Relaxed structures: Fm-3m LiF(100) on P42/nmc ZrO2(001)

8 cells of LiF(100) on 5 of ZrO2(001), with [010] along [120]; the film is strained by +1.4% and +1.4% in the plane and −0.7% along its normal. The learned potential PET-MAD placed the film on the substrate, for up to three pairs of terminations. DFT then relaxed up to 6 Å on each side of the interface, with the rest of the substrate held and the rest of the film rigid, and the same atoms of each slab alone.

The interface (72 F, 72 Li, 70 O and 35 Zr atoms), relaxed in r2SCAN+rVV10:
249
Lattice="3.5958 7.1917 0 -7.1917 3.5958 0 0 0 50.4" pbc="T T F"
O -5.412 3.603 7.364
O -1.817 3.603 7.364
O 1.779 3.603 7.364
O -1.817 7.199 7.364
O 1.779 7.199 7.364
Zr -1.815 1.804 8.311
Zr -5.41 5.4 8.311
Zr -1.815 5.4 8.311
Zr 1.781 5.4 8.311
Zr -1.815 8.995 8.311
O -3.612 1.808 9.249
O -0.016 1.808 9.249
O -3.612 5.404 9.249
O -0.016 5.404 9.249
O -3.612 9 9.249
O -5.41 3.605 9.981
O -1.815 3.605 9.981
O 1.781 3.605 9.981
O -1.815 7.201 9.981
O 1.781 7.201 9.981
Zr -3.615 3.597 10.951
Zr -0.019 3.597 10.951
Zr -3.615 7.193 10.951
Zr -0.019 7.193 10.951
Zr 3.577 7.193 10.951
O -0.006 1.799 11.956
O -3.602 5.395 11.956
O -0.006 5.395 11.956
O -3.602 8.991 11.956
O -0.006 8.991 11.956
O -5.395 3.596 12.561
O -1.799 3.596 12.561
O 1.796 3.596 12.561
O -1.8 7.192 12.561
O 1.796 7.192 12.561
Zr -1.798 1.798 13.57
Zr -5.394 5.394 13.57
Zr -1.798 5.394 13.57
Zr 1.798 5.394 13.57
Zr -1.798 8.99 13.57
O -3.596 1.798 14.612
O 0 1.798 14.612
O -3.596 5.394 14.612
O 0 5.394 14.612
O -3.596 8.99 14.612
O -5.394 3.596 15.13
O -1.798 3.596 15.13
O 1.798 3.596 15.13
O -1.798 7.192 15.13
O 1.798 7.192 15.13
Zr 0 0 16.171
Zr -3.596 3.596 16.171
Zr 0 3.596 16.171
Zr -3.596 7.192 16.171
Zr 0 7.192 16.171
O -3.596 1.798 17.212
O 0 1.798 17.212
O -3.596 5.394 17.212
O 0 5.394 17.212
O -3.596 8.99 17.212
O -5.394 3.596 17.731
O -1.798 3.596 17.731
O 1.798 3.596 17.731
O -1.798 7.192 17.731
O 1.798 7.192 17.731
Zr -1.798 1.798 18.772
Zr -5.394 5.394 18.772
Zr -1.798 5.394 18.772
Zr 1.798 5.394 18.772
Zr -1.798 8.99 18.772
O -3.596 1.799 19.787
O -0.001 1.805 19.793
O -3.599 5.394 19.786
O 0.001 5.411 19.796
O -3.596 8.998 19.79
O 1.791 3.605 20.334
O -5.399 3.604 20.38
O -1.807 3.604 20.356
O -1.801 7.196 20.397
O 1.797 7.197 20.397
Zr -7.177 3.595 21.399
Zr -3.592 3.619 21.387
Zr -0.002 3.584 21.36
Zr -3.611 7.207 21.375
Zr 0.006 7.166 21.397
O -0.079 1.798 22.373
O -3.593 5.42 22.356
O -0.122 5.368 22.377
O -3.614 8.995 22.373
O -0.092 8.986 22.366
O 1.746 3.602 22.938
O -1.888 3.564 23.024
O -5.441 3.671 23.085
O 1.684 7.129 23.102
O -1.895 7.208 23.164
Zr -1.893 1.761 23.957
Zr -1.868 5.357 23.973
Zr -1.818 9.057 23.992
Zr 1.756 5.303 24.078
Zr -5.489 5.495 24.081
O -3.66 5.117 24.947
O -3.576 9.252 24.945
O -0.161 1.817 24.965
O -0.108 5.423 25.009
O -0.023 8.948 25.002
F -5.349 7.216 25.455
Li -0.477 2.245 26.889
Li -3.964 4.442 26.895
F -2.084 3.551 27.034
Li 0.212 8.793 26.98
Li -3.317 10.441 27.031
F -5.806 5.225 27.178
Li -4.813 6.945 27.23
F 2.116 7.88 27.156
F -1.54 9.685 27.172
Li -1.49 5.373 27.268
F -3.125 6.226 27.349
F -0.544 7.017 27.325
Li 1.248 6.307 27.369
Li -2.377 7.969 27.39
F -4.34 8.8 27.417
F -3.205 1.673 29.147
Li -5.009 2.599 29.136
F -0.484 2.564 29.114
Li -2.286 3.419 29.064
Li -5.895 5.191 29.102
Li -1.405 0.801 29.156
F -6.842 3.45 29.186
F -4.065 4.328 29.164
F -1.355 5.194 29.191
Li -3.225 6.106 29.248
F 1.207 6.111 29.249
F -5.07 7.018 29.222
Li -0.53 7.08 29.241
F -2.33 7.955 29.268
Li -4.154 8.85 29.266
Li 0.377 4.289 29.402
Li -3.216 1.671 31.15
F -1.424 0.755 31.159
Li -0.528 2.515 31.177
F -5.011 2.553 31.17
F -2.302 3.435 31.167
Li -6.806 3.451 31.158
Li -4.109 4.317 31.151
F 0.372 4.324 31.231
F -5.915 5.23 31.168
Li -1.434 5.223 31.191
F -3.214 6.126 31.181
Li 1.272 6.164 31.203
Li -5.013 7.003 31.197
F -0.525 7.043 31.19
Li -2.315 7.957 31.192
F -4.133 8.836 31.196
Li -1.421 0.742 33.157
F -3.219 1.641 33.157
Li -5.017 2.54 33.157
F -0.522 2.54 33.157
F -6.815 3.439 33.157
Li -2.32 3.439 33.157
F -4.118 4.338 33.157
Li 0.377 4.338 33.157
Li -5.916 5.237 33.157
F -1.421 5.237 33.157
Li -3.219 6.136 33.157
F 1.276 6.136 33.157
F -5.017 7.035 33.157
Li -0.522 7.035 33.157
F -2.32 7.934 33.157
Li -4.118 8.833 33.157
F -1.421 0.742 35.127
Li -3.219 1.641 35.127
F -5.017 2.54 35.127
Li -0.522 2.54 35.127
Li -6.815 3.439 35.127
F -2.32 3.439 35.127
Li -4.118 4.338 35.127
F 0.377 4.338 35.127
F -5.916 5.237 35.127
Li -1.421 5.237 35.127
F -3.219 6.136 35.127
Li 1.276 6.136 35.127
Li -5.017 7.035 35.127
F -0.522 7.035 35.127
Li -2.32 7.934 35.127
F -4.118 8.833 35.127
Li -1.421 0.742 37.097
F -3.219 1.641 37.097
Li -5.017 2.54 37.097
F -0.522 2.54 37.097
F -6.815 3.439 37.097
Li -2.32 3.439 37.097
F -4.118 4.338 37.097
Li 0.377 4.338 37.097
Li -5.916 5.237 37.097
F -1.421 5.237 37.097
Li -3.219 6.136 37.097
F 1.276 6.136 37.097
F -5.017 7.035 37.097
Li -0.522 7.035 37.097
F -2.32 7.934 37.097
Li -4.118 8.833 37.097
F -1.421 0.742 39.068
Li -3.219 1.641 39.068
F -5.017 2.54 39.068
Li -0.522 2.54 39.068
Li -6.815 3.439 39.068
F -2.32 3.439 39.068
Li -4.118 4.338 39.068
F 0.377 4.338 39.068
F -5.916 5.237 39.068
Li -1.421 5.237 39.068
F -3.219 6.136 39.068
Li 1.276 6.136 39.068
Li -5.017 7.035 39.068
F -0.522 7.035 39.068
Li -2.32 7.934 39.068
F -4.118 8.833 39.068
F -3.217 1.641 41.04
F -0.52 2.54 41.04
F -6.813 3.439 41.04
F -4.116 4.338 41.04
F -1.419 5.237 41.04
F 1.278 6.136 41.04
F -5.015 7.035 41.04
F -2.318 7.934 41.04
Li -1.416 0.744 41.052
Li -5.012 2.542 41.052
Li -2.315 3.441 41.052
Li 0.382 4.34 41.052
Li -5.911 5.239 41.052
Li -3.214 6.138 41.052
Li -0.517 7.037 41.052
Li -4.113 8.835 41.052
Li -3.218 1.639 42.971
Li -0.521 2.538 42.971
Li -6.814 3.437 42.971
Li -4.117 4.336 42.971
Li -1.42 5.235 42.971
Li 1.277 6.134 42.971
Li -5.016 7.033 42.971
Li -2.319 7.932 42.971
F -1.417 0.743 43.052
F -5.013 2.541 43.052
F -2.316 3.44 43.052
F 0.381 4.339 43.052
F -5.912 5.237 43.052
F -3.215 6.136 43.052
F -0.518 7.035 43.052
F -4.114 8.833 43.052

The strained slab of Fm-3m LiF(100) alone (72 F and 72 Li atoms), relaxed in r2SCAN+rVV10:
144
Lattice="3.5958 7.1917 0 -7.1917 3.5958 0 0 0 30.24" pbc="T T F"
F -1.419 0.741 7.21
F -5.016 2.539 7.21
F -2.319 3.437 7.21
F 0.378 4.338 7.21
F -5.915 5.237 7.209
F -3.217 6.135 7.21
F -0.521 7.035 7.211
F -4.117 8.831 7.21
Li -3.221 1.639 7.269
Li -0.523 2.534 7.269
Li -6.815 3.435 7.27
Li -4.118 4.336 7.269
Li -1.419 5.233 7.269
Li 1.275 6.135 7.27
Li -5.019 7.034 7.268
Li -2.321 7.929 7.27
Li -1.421 0.741 9.195
F -3.218 1.641 9.207
Li -5.018 2.538 9.195
F -0.521 2.539 9.207
F -6.814 3.439 9.207
Li -2.321 3.436 9.195
F -4.117 4.338 9.207
Li 0.375 4.336 9.196
Li -5.917 5.236 9.194
F -1.42 5.236 9.207
Li -3.22 6.134 9.193
F 1.277 6.135 9.207
F -5.016 7.034 9.207
Li -0.523 7.033 9.195
F -2.319 7.933 9.207
Li -4.12 8.831 9.197
F -1.421 0.742 11.179
Li -3.221 1.641 11.18
F -5.017 2.54 11.178
Li -0.523 2.538 11.179
Li -6.817 3.437 11.179
F -2.32 3.439 11.178
Li -4.121 4.338 11.179
F 0.377 4.337 11.178
F -5.916 5.237 11.178
Li -1.424 5.235 11.178
F -3.219 6.136 11.178
Li 1.27 6.137 11.179
Li -5.019 7.033 11.179
F -0.521 7.034 11.178
Li -2.323 7.932 11.178
F -4.118 8.832 11.178
Li -1.422 0.742 13.153
F -3.22 1.641 13.153
Li -5.018 2.54 13.153
F -0.523 2.54 13.153
F -6.816 3.439 13.153
Li -2.321 3.439 13.153
F -4.119 4.338 13.153
Li 0.376 4.338 13.153
Li -5.917 5.237 13.153
F -1.422 5.237 13.153
Li -3.22 6.136 13.153
F 1.274 6.136 13.153
F -5.018 7.035 13.153
Li -0.523 7.035 13.153
F -2.321 7.934 13.153
Li -4.119 8.833 13.153
F -1.422 0.742 15.123
Li -3.22 1.641 15.123
F -5.018 2.54 15.123
Li -0.523 2.54 15.123
Li -6.816 3.439 15.123
F -2.321 3.439 15.123
Li -4.119 4.338 15.123
F 0.376 4.338 15.123
F -5.917 5.237 15.123
Li -1.422 5.237 15.123
F -3.22 6.136 15.123
Li 1.274 6.136 15.123
Li -5.018 7.035 15.123
F -0.523 7.035 15.123
Li -2.321 7.934 15.123
F -4.119 8.833 15.123
Li -1.422 0.742 17.093
F -3.22 1.641 17.093
Li -5.018 2.54 17.093
F -0.523 2.54 17.093
F -6.816 3.439 17.093
Li -2.321 3.439 17.093
F -4.119 4.338 17.093
Li 0.376 4.338 17.093
Li -5.917 5.237 17.093
F -1.422 5.237 17.093
Li -3.22 6.136 17.093
F 1.274 6.136 17.093
F -5.018 7.035 17.093
Li -0.523 7.035 17.093
F -2.321 7.934 17.093
Li -4.119 8.833 17.093
F -1.422 0.742 19.064
Li -3.22 1.641 19.064
F -5.018 2.54 19.064
Li -0.523 2.54 19.064
Li -6.816 3.439 19.064
F -2.321 3.439 19.064
Li -4.119 4.338 19.064
F 0.376 4.338 19.064
F -5.917 5.237 19.064
Li -1.422 5.237 19.064
F -3.22 6.136 19.064
Li 1.274 6.136 19.064
Li -5.018 7.035 19.064
F -0.523 7.035 19.064
Li -2.321 7.934 19.064
F -4.119 8.833 19.064
Li -1.418 0.744 21.049
F -3.219 1.641 21.037
Li -5.013 2.542 21.049
F -0.522 2.54 21.037
F -6.814 3.439 21.037
Li -2.317 3.441 21.049
F -4.118 4.338 21.037
Li 0.38 4.34 21.049
Li -5.912 5.239 21.049
F -1.421 5.237 21.037
Li -3.215 6.138 21.049
F 1.276 6.136 21.037
F -5.016 7.035 21.037
Li -0.519 7.037 21.049
F -2.32 7.934 21.037
Li -4.114 8.835 21.049
F -1.419 0.743 23.048
Li -3.219 1.639 22.968
F -5.015 2.541 23.048
Li -0.522 2.538 22.968
Li -6.815 3.437 22.968
F -2.318 3.44 23.048
Li -4.118 4.336 22.968
F 0.379 4.339 23.048
F -5.914 5.237 23.048
Li -1.421 5.235 22.968
F -3.217 6.136 23.048
Li 1.276 6.134 22.968
Li -5.017 7.033 22.968
F -0.52 7.035 23.048
Li -2.32 7.932 22.968
F -4.116 8.833 23.048
